Relaxed structures: Pm-3m FeNi3(111) on P63/mmc Hf(0001)

3 cells of FeNi3(111) on 7 of Hf(0001), with [11-2] along [5-4-10]; the film is strained by −1.9% and −1.9% in the plane and +2.1% along its normal. The learned potential PET-MAD placed the film on the substrate, for up to three pairs of terminations. DFT then relaxed up to 6 Å on each side of the interface, with the rest of the substrate held and the rest of the film rigid, and the same atoms of each slab alone.

The interface (18 Fe, 35 Hf and 54 Ni atoms), relaxed in r2SCAN+rVV10:
107
Lattice="-1.5914 8.269 0 -6.3655 -5.5126 0 0 0 35.84" pbc="T T F"
Hf -6.369 -1.838 6.6
Hf -3.186 -1.838 6.6
Hf -4.778 0.919 6.6
Hf -1.595 0.919 6.6
Hf -6.369 3.675 6.6
Hf -3.186 3.675 6.6
Hf -1.595 6.431 6.6
Hf -6.366 -3.676 9.021
Hf -4.775 -0.92 9.021
Hf -1.592 -0.92 9.021
Hf -6.366 1.836 9.021
Hf -3.183 1.836 9.021
Hf -4.775 4.593 9.021
Hf -1.592 4.593 9.021
Hf -6.365 -1.837 11.584
Hf -3.183 -1.837 11.584
Hf -4.774 0.919 11.584
Hf -1.591 0.919 11.584
Hf -6.365 3.675 11.584
Hf -3.183 3.675 11.584
Hf -1.591 6.431 11.584
Hf -6.353 -3.663 14.145
Hf -4.787 -0.891 14.125
Hf -1.592 -0.908 14.104
Hf -3.178 1.84 14.115
Hf -6.354 1.87 14.135
Hf -4.795 4.603 14.118
Hf -1.589 4.599 14.117
Hf -3.15 -1.815 16.548
Hf -6.373 -1.803 16.623
Hf -4.755 0.92 16.622
Hf -1.608 0.924 16.59
Hf -3.185 3.676 16.563
Hf -1.604 6.42 16.57
Hf -6.37 3.679 16.679
Ni -5.62 -0.243 18.831
Ni -3.175 0.211 18.777
Ni -1.608 4.797 18.793
Ni -3.171 6.685 18.81
Ni -0.746 0.662 18.933
Fe -7.104 1.637 18.943
Ni -4.767 2.152 18.853
Fe -2.392 2.507 18.899
Ni -4.038 4.428 18.858
Ni -6.39 -2.573 18.981
Fe -4.045 -2.056 18.962
Ni -6.361 3.929 19.118
Ni -6.9 0.224 20.948
Fe -4.504 0.693 20.87
Ni -2.126 1.15 20.949
Fe -2.918 5.298 20.868
Fe -6.114 -3.909 21.023
Ni -5.313 -1.598 20.999
Ni -2.914 -1.135 20.955
Ni -6.087 2.516 21.029
Ni -3.711 3.005 20.957
Ni -1.337 3.459 20.973
Ni -5.292 4.845 21.045
Ni -2.123 7.572 20.982
Ni -5.032 -2.977 23.035
Fe -6.628 -1.145 23.012
Ni -4.233 -0.68 23
Fe -1.85 -0.222 23.004
Ni -5.824 1.138 23.007
Ni -3.445 1.611 22.988
Ni -1.064 2.073 23.019
Ni -7.418 2.982 23.031
Fe -5.027 3.447 23.025
Ni -2.651 3.915 22.996
Ni -4.227 5.757 23.012
Ni -1.849 6.199 22.998
Ni -6.351 -2.525 25.048
Fe -3.964 -2.066 25.048
Ni -5.555 -0.228 25.048
Ni -3.168 0.231 25.048
Ni -0.781 0.69 25.048
Fe -7.146 1.609 25.048
Ni -4.759 2.068 25.048
Fe -2.372 2.528 25.048
Ni -6.351 3.906 25.048
Ni -3.964 4.365 25.048
Ni -1.577 4.825 25.048
Ni -3.168 6.662 25.048
Fe -6.085 -3.904 27.113
Ni -5.29 -1.607 27.113
Ni -2.903 -1.147 27.113
Ni -6.881 0.231 27.113
Fe -4.494 0.69 27.113
Ni -2.107 1.15 27.113
Ni -6.085 2.528 27.113
Ni -3.698 2.987 27.113
Ni -1.311 3.447 27.113
Ni -5.29 4.825 27.113
Fe -2.903 5.284 27.113
Ni -2.107 7.581 27.113
Ni -5.025 -2.985 29.179
Fe -6.616 -1.147 29.179
Ni -4.229 -0.688 29.179
Fe -1.842 -0.229 29.179
Ni -5.82 1.15 29.179
Ni -3.433 1.609 29.179
Ni -1.046 2.068 29.179
Ni -7.412 2.987 29.179
Fe -5.025 3.447 29.179
Ni -2.638 3.906 29.179
Ni -4.229 5.744 29.179
Ni -1.842 6.203 29.179

The strained slab of Pm-3m FeNi3(111) alone (18 Fe and 54 Ni atoms), relaxed in r2SCAN+rVV10:
72
Lattice="-1.5914 8.269 0 -6.3655 -5.5126 0 0 0 24" pbc="T T F"
Ni -6.367 -2.523 6.924
Fe -3.982 -2.056 6.899
Ni -5.568 -0.214 6.924
Ni -3.194 0.244 6.928
Ni -0.793 0.705 6.924
Fe -7.164 1.619 6.899
Ni -4.776 2.071 6.924
Fe -2.39 2.538 6.899
Ni -6.377 3.919 6.928
Ni -3.976 4.38 6.924
Ni -1.603 4.837 6.928
Ni -3.185 6.665 6.924
Fe -6.11 -3.892 8.902
Ni -5.311 -1.596 8.944
Ni -2.927 -1.136 8.945
Ni -6.905 0.244 8.945
Fe -4.519 0.702 8.902
Ni -2.131 1.162 8.945
Ni -6.11 2.539 8.945
Ni -3.72 2.998 8.944
Ni -1.336 3.457 8.945
Ni -5.313 4.837 8.945
Fe -2.927 5.296 8.902
Ni -2.128 7.592 8.944
Ni -5.041 -2.977 10.988
Fe -6.63 -1.139 10.989
Ni -4.244 -0.678 10.988
Fe -1.856 -0.22 10.989
Ni -5.833 1.158 10.986
Ni -3.449 1.617 10.988
Ni -1.059 2.076 10.986
Ni -7.427 2.997 10.988
Fe -5.039 3.455 10.989
Ni -2.653 3.916 10.988
Ni -4.242 5.752 10.986
Ni -1.858 6.211 10.988
Ni -6.365 -2.517 13.033
Fe -3.978 -2.058 13.033
Ni -5.569 -0.22 13.033
Ni -3.182 0.239 13.033
Ni -0.795 0.699 13.033
Fe -7.161 1.618 13.033
Ni -4.774 2.077 13.033
Fe -2.387 2.536 13.033
Ni -6.365 3.914 13.033
Ni -3.978 4.374 13.033
Ni -1.591 4.833 13.033
Ni -3.182 6.671 13.033
Fe -6.1 -3.895 15.099
Ni -5.304 -1.598 15.099
Ni -2.917 -1.139 15.099
Ni -6.896 0.239 15.099
Fe -4.509 0.699 15.099
Ni -2.121 1.158 15.099
Ni -6.1 2.536 15.099
Ni -3.713 2.996 15.099
Ni -1.326 3.455 15.099
Ni -5.304 4.833 15.099
Fe -2.917 5.293 15.099
Ni -2.122 7.59 15.099
Ni -5.039 -2.976 17.165
Fe -6.63 -1.139 17.165
Ni -4.243 -0.679 17.165
Fe -1.856 -0.22 17.165
Ni -5.835 1.158 17.165
Ni -3.448 1.618 17.165
Ni -1.061 2.077 17.165
Ni -7.426 2.996 17.165
Fe -5.039 3.455 17.165
Ni -2.652 3.915 17.165
Ni -4.243 5.752 17.165
Ni -1.856 6.211 17.165
